Relaxed structures from a DFT study of SiH(NMe2)3 adsorbed on a free monolayer of MoS2, with one top S in 16 missing

They can include metastable forms and reference structures, such as a clean host or a free molecule. Learned potentials proposed many of the starting structures, and made any amorphous part.

A slab (C6H19Mo16N3S31Si), relaxed in r2SCAN+rVV10 with the first atom held:
76
Lattice="12.6927 0 0 -6.3464 10.9922 0 0 0 24" pbc="T T F"
S 1.587 0.916 5.052
S 11.076 0.919 5.048
S 4.768 6.424 5.046
S 7.895 6.424 5.048
S -3.196 9.202 5.048
S 3.166 9.202 5.043
S 6.333 9.177 4.996
S 4.747 0.937 5.097
S 7.915 0.939 5.096
S -0.015 3.679 5.075
S 3.166 3.675 5.088
S 6.332 3.679 5.097
S 9.496 3.675 5.09
S -1.602 6.43 5.073
S 1.573 6.43 5.072
S -0.016 9.189 5.085
Mo -0.015 1.818 6.605
Mo 3.152 1.839 6.643
Mo 9.511 1.838 6.643
Mo -1.606 4.595 6.632
Mo 1.576 4.596 6.631
Mo 4.75 4.608 6.639
Mo 7.911 4.608 6.642
Mo -3.213 7.362 6.601
Mo -0.014 7.352 6.63
Mo 3.185 7.363 6.6
Mo 6.331 7.401 6.564
Mo -4.824 10.066 6.567
Mo -1.613 10.096 6.64
Mo 1.583 10.095 6.636
Mo 4.794 10.067 6.562
Mo 6.33 1.851 6.655
S 3.246 9.177 8.15
S 1.524 0.861 8.161
S 4.734 0.927 8.206
S 7.926 0.927 8.202
S 11.14 0.857 8.162
S -0.014 3.659 8.172
S 3.155 3.685 8.195
S 6.33 3.696 8.206
S 9.508 3.683 8.197
S -1.621 6.442 8.17
S 1.593 6.444 8.17
S 4.78 6.503 8.155
S 7.881 6.509 8.154
S -3.271 9.173 8.157
S -0.013 9.175 8.193
H 5.913 8.546 10.033
H 9.198 0.034 10.599
H 6.551 6.338 10.608
H 1.925 8.804 10.622
H -4.856 9.709 10.608
H 5.455 5.166 11.354
H 2.809 7.487 11.412
Si 5.336 8.738 11.394
H 1.57 0.24 11.503
H 10.688 0.377 11.496
C 6.07 6.057 11.545
C 2.548 8.542 11.49
N 3.741 9.361 11.541
C 3.43 10.774 11.5
C -4.983 10.157 11.595
N 5.266 7.15 12.046
N 6.367 9.927 12.082
H 6.859 5.769 12.255
H -4.219 9.73 12.262
H 9.167 0.079 12.366
H 1.928 8.686 12.386
H 3.98 5.997 13.257
C 4.657 6.859 13.327
H -0.072 0.589 13.384
C 6.138 10.492 13.395
H 4.076 7.713 13.677
H 5.119 10.285 13.726
H 5.412 6.623 14.09
H 6.83 10.082 14.144

A slab (C6H19Mo16N3S31Si), relaxed in r2SCAN+rVV10 with the first atom held:
76
Lattice="12.6927 0 0 -6.3464 10.9922 0 0 0 24" pbc="T T F"
S 1.587 0.916 5.052
S 6.329 9.177 4.996
S 4.748 0.933 5.105
S 7.912 0.933 5.105
S 11.074 0.915 5.055
S -0.016 3.677 5.082
S 3.165 3.673 5.094
S 6.33 3.673 5.104
S 9.494 3.673 5.094
S -1.604 6.427 5.08
S 1.572 6.427 5.081
S 4.764 6.42 5.051
S 7.895 6.422 5.05
S -3.196 9.197 5.052
S -0.017 9.185 5.094
S 3.163 9.197 5.054
Mo -0.015 1.815 6.611
Mo 3.152 1.836 6.647
Mo 9.508 1.836 6.648
Mo -1.607 4.591 6.638
Mo 1.575 4.592 6.639
Mo 4.75 4.605 6.646
Mo 7.909 4.606 6.646
Mo -0.016 7.348 6.638
Mo -3.218 7.359 6.609
Mo 3.185 7.358 6.61
Mo 6.329 7.4 6.564
Mo -4.826 10.064 6.565
Mo -1.616 10.091 6.647
Mo 1.581 10.092 6.647
Mo 4.793 10.062 6.568
Mo 6.33 1.847 6.665
S 1.526 0.855 8.163
S 4.731 0.923 8.213
S 7.927 0.924 8.213
S 11.136 0.856 8.164
S -0.016 3.655 8.179
S 3.155 3.681 8.201
S 6.33 3.694 8.213
S 9.505 3.682 8.202
S -1.623 6.438 8.174
S 1.592 6.439 8.179
S 4.787 6.502 8.16
S 7.871 6.507 8.158
S -3.281 9.174 8.16
S -0.018 9.171 8.202
S 3.243 9.172 8.162
H 6.684 8.96 9.993
H 4.522 8.248 10.613
H -0.068 0.177 10.687
H -3.322 5.935 10.663
H -2.106 8.01 10.691
H 7.756 5.846 11.386
H 4.128 6.717 11.405
Si 7.187 8.615 11.353
H 1.09 1.201 11.546
C 8.744 6.291 11.493
N -4.036 7.737 11.497
C -2.727 8.361 11.526
H -2.815 9.444 11.451
C 4.581 7.706 11.557
C 0.411 0.343 11.653
N 5.959 7.589 11.986
N -5.216 10.151 12.071
H 3.965 8.243 12.294
H 12.323 0.627 12.375
H 9.197 5.918 12.423
H -2.19 8.117 12.454
H 5.725 5.909 13.238
C 6.086 6.945 13.277
H 2.49 0.109 13.372
C -4.607 10.299 13.376
H 7.13 6.925 13.594
H -4.11 9.375 13.673
H 5.505 7.466 14.051
H -5.35 10.549 14.147

A slab (C6H19Mo16N3S31Si), relaxed in r2SCAN+rVV10 with the first atom held:
76
Lattice="12.6927 0 0 -6.3464 10.9922 0 0 0 24" pbc="T T F"
S 1.587 0.916 5.052
S 11.073 0.917 5.05
S 4.766 6.425 5.047
S 3.162 9.202 5.045
S 6.331 9.179 4.998
S 4.748 0.936 5.101
S 7.912 0.938 5.1
S -0.019 3.676 5.074
S 3.169 3.675 5.089
S 6.329 3.678 5.102
S 9.493 3.675 5.09
S -1.608 6.43 5.074
S 1.569 6.428 5.068
S 7.893 6.424 5.051
S -3.197 9.2 5.051
S -0.018 9.189 5.087
Mo -0.017 1.817 6.607
Mo 3.152 1.839 6.644
Mo 9.508 1.838 6.644
Mo -1.609 4.594 6.632
Mo 1.574 4.593 6.627
Mo 4.75 4.611 6.645
Mo 7.91 4.606 6.644
Mo -0.018 7.35 6.628
Mo -3.217 7.362 6.607
Mo 3.181 7.362 6.598
Mo 6.328 7.402 6.565
Mo -4.825 10.066 6.568
Mo -1.614 10.095 6.643
Mo 1.581 10.095 6.64
Mo 4.79 10.066 6.563
Mo 6.329 1.85 6.661
S 1.525 0.863 8.161
S 4.732 0.927 8.209
S 7.928 0.925 8.209
S 11.135 0.858 8.163
S -0.016 3.659 8.171
S 3.152 3.687 8.197
S 6.329 3.696 8.21
S 9.507 3.683 8.197
S -1.622 6.441 8.172
S 1.588 6.436 8.162
S 4.776 6.516 8.157
S 7.877 6.503 8.159
S -3.272 9.175 8.162
S -0.015 9.171 8.195
S 3.24 9.172 8.154
H 7.066 8.635 9.877
H 5.423 9.262 10.098
C 6.419 9.233 10.539
H -5.865 10.255 10.547
H 1.939 8.019 10.578
H 4.976 4.991 10.741
H 6.314 6.155 10.783
H 2.873 10.277 10.866
C 5.719 5.474 11.396
H 2.731 6.646 11.365
C 2.446 7.691 11.495
N 3.614 8.509 11.737
H 6.385 4.685 11.77
C 3.299 9.922 11.815
N 6.361 8.683 11.87
H -4.351 7.941 11.971
H 4.201 10.504 12.016
H 1.707 7.755 12.31
N 5.108 6.193 12.489
C 7.654 8.604 12.517
Si 5.004 7.902 12.558
H -4.567 9.594 12.575
H 2.566 10.142 12.605
H 3.522 4.846 12.914
C 4.371 5.346 13.402
H 7.549 8.219 13.532
H 5.018 4.565 13.819
H 4.973 8.221 14.015
H 3.979 5.937 14.232
